Relaxed structures from a DFT study of Re on Au's site at the top of the slip by 1/6[11-2] on (111) in Au (Fm-3m)

They can include metastable forms and reference structures, such as a clean host or a free molecule. Learned potentials proposed many of the starting structures, and made any amorphous part.

A guest at one site (Au107Re, net moment 2.7 μB), relaxed in r2SCAN with the slip held:
108
Lattice="8.7494 -5.0515 0 0 10.1029 0 0.802 0.4631 21.5242" pbc="T T T"
Au 5.83 -1.683 1.14
Au 8.749 -1.684 1.141
Au 1.459 0.842 1.145
Au 4.374 0.842 1.143
Au 7.292 0.842 1.136
Au 2.916 3.367 1.143
Au 5.835 3.369 1.144
Au 8.749 3.37 1.145
Au 1.458 5.89 1.14
Au 4.376 5.894 1.136
Au 7.292 5.892 1.145
Au 2.916 8.419 1.141
Au 8.748 -3.367 3.525
Au 4.367 -0.837 3.535
Au 7.287 -0.84 3.516
Au 2.92 1.686 3.529
Au 5.838 1.684 3.518
Au 8.747 1.681 3.519
Au 1.458 4.2 3.535
Au 4.377 4.214 3.518
Au 7.298 4.214 3.542
Au 2.917 6.731 3.516
Au 5.83 6.735 3.519
Au 1.458 9.259 3.525
Au 7.261 -2.51 5.888
Au 2.898 0.01 5.927
Au 5.82 0.013 5.912
Au 8.742 -0.011 5.905
Au 1.457 2.505 5.927
Au 4.406 2.544 5.888
Au 7.306 2.531 5.915
Au 2.921 5.034 5.912
Au 5.845 5.062 5.915
Au 8.772 5.064 5.931
Au 1.457 7.543 5.888
Au 4.361 7.576 5.905
Au 5.824 -1.685 8.294
Au 8.759 -1.715 8.277
Au 4.327 0.841 8.304
Au 7.285 0.847 8.292
Re 1.475 0.852 8.277
Au 2.892 3.327 8.304
Au 5.831 3.367 8.3
Au 8.782 3.411 8.303
Au 1.453 5.886 8.294
Au 4.376 5.886 8.292
Au 7.345 5.9 8.303
Au 2.894 8.443 8.277
Au 6.627 -2.901 10.75
Au 2.236 -0.359 10.692
Au 8.104 -0.388 10.733
Au 0.807 2.116 10.692
Au 6.643 2.141 10.749
Au 5.175 4.683 10.749
Au 0.801 7.189 10.75
Au 3.716 7.212 10.733
Au 5.185 -0.379 10.753
Au 3.738 2.158 10.762
Au 2.264 4.679 10.753
Au 8.076 4.663 10.769
Au 5.179 -2.065 13.137
Au 8.104 -2.063 13.12
Au 0.807 0.466 13.13
Au 3.714 0.455 13.128
Au 6.636 0.46 13.136
Au 2.251 2.989 13.128
Au 5.171 2.986 13.138
Au 8.094 2.986 13.145
Au 0.801 5.518 13.137
Au 3.716 5.517 13.136
Au 6.633 5.516 13.145
Au 2.266 8.049 13.12
Au 8.096 -3.746 15.514
Au 3.718 -1.221 15.517
Au 6.636 -1.223 15.517
Au 2.264 1.307 15.513
Au 5.178 1.304 15.517
Au 8.093 1.303 15.521
Au 0.801 3.831 15.517
Au 3.718 3.832 15.517
Au 6.632 3.829 15.518
Au 2.259 6.358 15.517
Au 5.175 6.357 15.521
Au 0.803 8.884 15.514
Au 6.635 -2.904 17.899
Au 2.261 -0.377 17.896
Au 5.175 -0.378 17.9
Au 8.091 -0.38 17.902
Au 0.804 2.147 17.896
Au 3.719 2.147 17.899
Au 6.636 2.148 17.902
Au 2.26 4.671 17.9
Au 5.178 4.673 17.902
Au 8.094 4.673 17.896
Au 0.803 7.199 17.899
Au 3.716 7.198 17.902
Au 5.177 -2.062 20.28
Au 8.095 -2.065 20.282
Au 0.802 0.463 20.283
Au 3.717 0.463 20.285
Au 6.634 0.463 20.283
Au 2.26 2.987 20.285
Au 5.177 2.989 20.284
Au 8.093 2.991 20.283
Au 0.803 5.515 20.28
Au 3.718 5.514 20.283
Au 6.637 5.513 20.283
Au 2.259 8.043 20.282

A guest at one site (Au107Re, net moment 2.5 μB), relaxed in r2SCAN with the slip held:
108
Lattice="8.7494 -5.0515 0 0 10.1029 0 0.802 0.4631 21.5242" pbc="T T T"
Au 5.834 -1.69 1.132
Au 8.744 -1.682 1.133
Au 8.756 3.37 1.133
Au 1.453 5.898 1.132
Au 7.297 5.898 1.133
Au 2.915 8.414 1.133
Au 1.469 0.848 1.161
Au 4.375 0.84 1.153
Au 7.28 0.848 1.158
Au 2.915 3.369 1.153
Au 5.833 3.368 1.151
Au 4.374 5.881 1.158
Au 8.761 -3.351 3.529
Au 4.374 -0.884 3.502
Au 7.271 -0.84 3.527
Au 8.737 1.7 3.527
Au 1.422 4.23 3.502
Au 7.328 4.231 3.501
Au 2.908 6.717 3.527
Au 5.84 6.717 3.527
Au 1.478 9.263 3.529
Au 2.938 1.696 3.559
Au 5.813 1.697 3.557
Au 4.376 4.186 3.557
Au 7.292 -2.524 5.904
Au 2.934 0.033 5.906
Au 5.813 0.036 5.902
Au 8.75 -0.001 5.902
Au 1.496 2.524 5.906
Re 4.373 2.524 5.899
Au 7.254 2.526 5.902
Au 2.937 5.016 5.902
Au 5.815 5.019 5.902
Au 8.749 5.051 5.905
Au 1.46 7.577 5.904
Au 4.374 7.579 5.902
Au 5.846 -1.662 8.282
Au 8.77 -1.698 8.292
Au 1.409 0.813 8.317
Au 7.333 0.818 8.312
Au 4.375 0.871 8.255
Au 8.73 3.346 8.288
Au 2.942 3.354 8.255
Au 5.805 3.351 8.253
Au 1.484 5.894 8.282
Au 4.374 5.941 8.312
Au 7.263 5.887 8.288
Au 2.914 8.444 8.292
Au 6.625 -2.901 10.743
Au 5.171 -0.367 10.727
Au 3.719 2.147 10.735
Au 6.641 2.156 10.732
Au 2.267 4.662 10.727
Au 5.188 4.673 10.732
Au 8.097 4.675 10.738
Au 0.8 7.188 10.743
Au 2.261 -0.381 10.758
Au 8.093 -0.391 10.757
Au 0.801 2.149 10.758
Au 3.708 7.204 10.757
Au 5.176 -2.06 13.137
Au 8.089 -2.064 13.144
Au 0.796 0.46 13.137
Au 3.721 0.466 13.132
Au 6.635 0.464 13.127
Au 2.264 2.99 13.132
Au 5.18 2.991 13.126
Au 8.095 2.987 13.134
Au 0.804 5.513 13.137
Au 3.719 5.514 13.127
Au 6.634 5.517 13.134
Au 2.257 8.037 13.144
Au 8.094 -3.746 15.523
Au 3.719 -1.22 15.516
Au 6.632 -1.219 15.521
Au 2.26 1.305 15.513
Au 5.178 1.307 15.513
Au 8.09 1.306 15.519
Au 0.803 3.831 15.516
Au 3.721 3.831 15.513
Au 6.635 3.831 15.514
Au 2.26 6.353 15.521
Au 5.176 6.353 15.519
Au 0.803 8.883 15.523
Au 6.634 -2.906 17.901
Au 2.262 -0.376 17.902
Au 5.176 -0.376 17.901
Au 8.093 -0.378 17.898
Au 0.805 2.147 17.902
Au 3.718 2.146 17.898
Au 6.634 2.148 17.905
Au 2.262 4.67 17.901
Au 5.177 4.671 17.905
Au 8.091 4.671 17.902
Au 0.8 7.198 17.901
Au 3.719 7.198 17.898
Au 5.176 -2.067 20.282
Au 8.094 -2.062 20.275
Au 0.805 0.465 20.284
Au 3.72 0.466 20.289
Au 6.634 0.464 20.286
Au 2.264 2.989 20.289
Au 5.176 2.988 20.289
Au 8.091 2.989 20.289
Au 0.797 5.516 20.282
Au 3.718 5.513 20.286
Au 6.634 5.513 20.289
Au 2.261 8.041 20.275

A guest at one site (Au107Re, net moment 2.4 μB), relaxed in r2SCAN with the slip held:
108
Lattice="8.7494 -5.0515 0 0 10.1029 0 0.802 0.4631 21.5242" pbc="T T T"
Au 5.812 -1.682 1.146
Au 8.713 -1.663 1.12
Au 7.278 0.858 1.146
Au 5.869 3.389 1.118
Au 8.77 3.37 1.147
Au 1.449 5.874 1.146
Au 4.382 5.874 1.146
Au 7.304 5.91 1.147
Au 2.916 8.377 1.12
Au 1.481 0.855 1.178
Au 4.354 0.855 1.178
Au 2.917 3.343 1.178
Au 8.788 -3.369 3.522
Au 4.355 -0.807 3.521
Au 7.291 -0.842 3.521
Re 2.917 1.684 3.522
Au 5.795 1.685 3.52
Au 8.75 1.683 3.521
Au 1.478 4.175 3.521
Au 4.356 4.176 3.52
Au 7.291 4.21 3.522
Au 2.916 6.735 3.521
Au 5.833 6.736 3.521
Au 1.476 9.295 3.522
Au 7.304 -2.542 5.897
Au 2.916 0.026 5.865
Au 5.869 -0.022 5.922
Au 8.77 -0.002 5.895
Au 1.48 2.512 5.865
Au 4.353 2.513 5.864
Au 7.279 2.509 5.895
Au 5.812 5.05 5.895
Au 8.712 5.03 5.927
Au 2.916 5.094 5.922
Au 1.45 7.597 5.897
Au 4.384 7.596 5.895
Au 5.841 -1.688 8.302
Au 8.763 -1.69 8.271
Au 1.456 0.841 8.281
Au 4.375 0.841 8.28
Au 7.297 0.839 8.297
Au 2.916 3.369 8.28
Au 5.819 3.359 8.269
Au 8.743 3.363 8.303
Au 1.458 5.902 8.302
Au 4.375 5.9 8.297
Au 7.284 5.89 8.303
Au 2.919 8.434 8.271
Au 2.259 -0.378 10.737
Au 5.179 -0.374 10.747
Au 8.095 -0.385 10.741
Au 0.802 2.145 10.737
Au 3.719 2.147 10.738
Au 6.637 2.15 10.74
Au 2.265 4.672 10.747
Au 5.18 4.672 10.74
Au 3.714 7.203 10.741
Au 6.63 -2.906 10.755
Au 8.091 4.672 10.753
Au 0.798 7.195 10.755
Au 5.173 -2.062 13.139
Au 8.094 -2.062 13.133
Au 0.803 0.463 13.132
Au 3.719 0.465 13.132
Au 6.633 0.465 13.137
Au 2.262 2.989 13.132
Au 5.177 2.989 13.13
Au 8.094 2.989 13.143
Au 0.801 5.511 13.139
Au 3.719 5.512 13.137
Au 6.635 5.515 13.143
Au 2.262 8.041 13.133
Au 8.096 -3.746 15.52
Au 3.717 -1.218 15.52
Au 6.635 -1.22 15.517
Au 2.259 1.304 15.517
Au 5.175 1.307 15.524
Au 8.092 1.304 15.52
Au 0.804 3.828 15.52
Au 3.719 3.829 15.524
Au 6.633 3.829 15.521
Au 2.261 6.356 15.517
Au 5.175 6.356 15.52
Au 0.804 8.885 15.52
Au 6.636 -2.905 17.894
Au 2.262 -0.376 17.908
Au 5.175 -0.378 17.905
Au 8.089 -0.377 17.901
Au 0.806 2.147 17.908
Au 3.717 2.146 17.908
Au 6.633 2.147 17.907
Au 2.26 4.671 17.905
Au 5.176 4.671 17.907
Au 8.096 4.675 17.902
Au 0.802 7.199 17.894
Au 3.718 7.194 17.901
Au 5.178 -2.069 20.275
Au 8.087 -2.061 20.276
Au 0.814 0.47 20.303
Au 3.719 0.462 20.297
Au 6.623 0.469 20.301
Au 2.259 2.99 20.297
Au 5.177 2.989 20.295
Au 8.1 2.991 20.276
Au 0.797 5.519 20.275
Au 3.718 5.501 20.301
Au 6.64 5.52 20.276
Au 2.259 8.034 20.276

A guest at one site (Au107Re, net moment 2.4 μB), relaxed in r2SCAN with the slip held:
108
Lattice="8.7494 -5.0515 0 0 10.1029 0 0.802 0.4631 21.5242" pbc="T T T"
Au 5.833 -1.684 1.14
Au 8.769 -1.718 1.14
Re 1.458 0.842 1.14
Au 4.336 0.843 1.139
Au 7.291 0.841 1.14
Au 2.898 3.334 1.139
Au 5.833 3.368 1.139
Au 8.768 3.401 1.14
Au 1.458 5.893 1.14
Au 4.374 5.894 1.14
Au 7.33 5.893 1.14
Au 2.897 8.453 1.14
Au 8.77 -3.381 3.483
Au 4.412 -0.863 3.54
Au 7.312 -0.844 3.515
Au 2.893 1.67 3.483
Au 5.821 1.668 3.513
Au 8.742 1.703 3.515
Au 4.355 4.207 3.513
Au 7.255 4.189 3.543
Au 1.458 4.252 3.54
Au 5.846 6.719 3.515
Au 2.925 6.754 3.515
Au 1.458 9.286 3.483
Au 7.303 -2.533 5.883
Au 2.918 -0.001 5.889
Au 5.838 -0.002 5.91
Au 8.748 0.007 5.909
Au 1.458 2.528 5.889
Au 4.364 2.519 5.882
Au 7.286 2.521 5.91
Au 5.826 5.049 5.91
Au 2.918 5.057 5.91
Au 8.75 5.052 5.891
Au 1.458 7.591 5.883
Au 4.38 7.572 5.909
Au 5.836 -1.686 8.292
Au 8.749 -1.684 8.287
Au 1.46 0.843 8.283
Au 4.372 0.841 8.287
Au 7.29 0.843 8.3
Au 2.914 3.365 8.287
Au 5.83 3.366 8.291
Au 8.751 3.37 8.288
Au 1.458 5.897 8.292
Au 4.375 5.892 8.3
Au 7.294 5.894 8.288
Au 2.916 8.419 8.287
Au 6.636 -2.904 10.745
Au 2.259 -0.377 10.741
Au 5.175 -0.377 10.747
Au 8.095 -0.38 10.748
Au 0.803 2.145 10.741
Au 3.719 2.147 10.743
Au 6.634 2.148 10.749
Au 2.261 4.67 10.747
Au 5.178 4.671 10.749
Au 8.091 4.671 10.743
Au 0.803 7.199 10.745
Au 3.718 7.2 10.748
Au 5.177 -2.061 13.135
Au 8.095 -2.065 13.137
Au 0.801 0.462 13.136
Au 3.717 0.465 13.141
Au 6.634 0.463 13.137
Au 2.261 2.987 13.141
Au 5.175 2.988 13.139
Au 8.094 2.991 13.138
Au 0.803 5.514 13.135
Au 3.718 5.514 13.137
Au 6.637 5.515 13.138
Au 2.259 8.043 13.137
Au 8.097 -3.746 15.526
Au 3.717 -1.22 15.523
Au 6.631 -1.219 15.519
Au 2.259 1.304 15.526
Au 5.174 1.305 15.526
Au 8.094 1.305 15.512
Au 0.802 3.829 15.523
Au 3.718 3.829 15.526
Au 6.638 3.833 15.52
Au 2.26 6.352 15.519
Au 5.177 6.357 15.512
Au 0.804 8.885 15.526
Au 6.629 -2.903 17.894
Au 2.261 -0.38 17.915
Au 5.165 -0.373 17.92
Au 8.088 -0.375 17.893
Au 0.801 2.148 17.915
Au 3.719 2.147 17.913
Au 6.642 2.149 17.894
Au 2.26 4.66 17.92
Au 5.182 4.678 17.894
Au 8.105 4.679 17.922
Au 0.801 7.192 17.894
Au 3.719 7.192 17.893
Au 5.156 -2.061 20.289
Au 8.056 -2.041 20.263
Au 0.825 0.476 20.32
Au 3.698 0.476 20.321
Au 6.622 0.479 20.288
Au 2.261 2.964 20.321
Au 5.213 3.01 20.261
Au 8.114 2.991 20.29
Au 0.793 5.495 20.289
Au 3.726 5.495 20.288
Au 6.647 5.531 20.29
Au 2.26 7.998 20.263

A guest at one site (Au107Re, net moment 2.4 μB), relaxed in r2SCAN with the slip held:
108
Lattice="8.7494 -5.0515 0 0 10.1029 0 0.802 0.4631 21.5242" pbc="T T T"
Au 5.854 -1.686 1.133
Au 1.435 0.829 1.101
Au 4.363 0.825 1.132
Au 7.284 0.861 1.133
Au 2.896 3.365 1.132
Au 8.749 3.392 1.102
Au 1.467 5.912 1.133
Au 4.388 5.877 1.133
Au 7.312 5.88 1.102
Au 8.75 -1.641 1.159
Au 5.796 3.347 1.161
Au 2.953 8.398 1.159
Au 8.749 -3.366 3.507
Au 4.381 -0.844 3.527
Au 7.29 -0.835 3.528
Au 2.905 1.677 3.499
Au 5.827 1.679 3.528
Au 8.75 1.697 3.502
Au 1.46 4.216 3.527
Au 4.368 4.207 3.528
Au 7.291 4.209 3.509
Au 2.922 6.731 3.528
Au 5.845 6.729 3.502
Au 1.459 9.26 3.507
Au 7.293 -2.527 5.899
Au 2.913 0 5.896
Au 5.832 -0.001 5.91
Au 8.749 0.005 5.902
Au 1.457 2.523 5.896
Au 4.371 2.524 5.902
Au 7.292 2.528 5.897
Au 2.915 5.051 5.91
Au 5.835 5.051 5.897
Au 8.751 5.052 5.895
Au 1.458 7.579 5.899
Au 4.379 7.575 5.902
Au 5.831 -1.686 8.294
Au 8.75 -1.686 8.292
Au 1.461 0.844 8.292
Au 4.374 0.844 8.294
Au 7.291 0.841 8.292
Au 2.918 3.366 8.294
Au 5.836 3.369 8.29
Au 8.749 3.369 8.289
Au 1.455 5.893 8.294
Au 4.373 5.893 8.292
Au 7.293 5.892 8.289
Au 2.915 8.421 8.292
Au 6.637 -2.907 10.748
Au 5.178 -0.379 10.748
Au 8.096 -0.378 10.746
Au 6.634 2.149 10.746
Au 2.261 4.674 10.748
Au 5.178 4.671 10.746
Au 8.09 4.671 10.748
Au 0.801 7.201 10.748
Au 3.72 7.201 10.746
Au 2.259 -0.378 10.751
Au 0.802 2.145 10.751
Au 3.715 2.145 10.75
Au 5.172 -2.06 13.138
Au 8.093 -2.065 13.141
Au 0.801 0.462 13.145
Au 3.716 0.463 13.143
Au 6.636 0.464 13.13
Au 2.259 2.987 13.143
Au 5.18 2.991 13.138
Au 8.094 2.992 13.144
Au 0.802 5.51 13.138
Au 3.72 5.515 13.13
Au 6.638 5.514 13.144
Au 2.259 8.041 13.141
Au 8.092 -3.745 15.533
Au 3.707 -1.214 15.538
Au 6.63 -1.216 15.512
Au 2.26 1.305 15.531
Au 5.184 1.307 15.512
Au 8.092 1.299 15.513
Au 0.802 3.817 15.538
Au 3.724 3.836 15.512
Au 6.646 3.837 15.541
Au 2.261 6.35 15.512
Au 5.171 6.358 15.513
Au 0.802 8.881 15.533
Au 6.598 -2.884 17.881
Au 2.239 -0.366 17.938
Au 5.164 -0.363 17.906
Au 8.085 -0.398 17.907
Au 0.803 2.122 17.938
Au 6.655 2.149 17.908
Au 3.755 2.168 17.879
Au 2.268 4.653 17.906
Au 5.189 4.689 17.908
Au 8.116 4.686 17.939
Au 0.802 7.156 17.881
Au 3.698 7.201 17.907
Au 5.177 -2.063 20.282
Au 8.113 -2.098 20.282
Re 0.802 0.463 20.282
Au 3.68 0.464 20.281
Au 6.635 0.462 20.282
Au 2.242 2.955 20.281
Au 5.177 2.989 20.282
Au 8.112 3.023 20.283
Au 0.802 5.515 20.282
Au 3.718 5.515 20.282
Au 6.674 5.514 20.283
Au 2.24 8.075 20.282
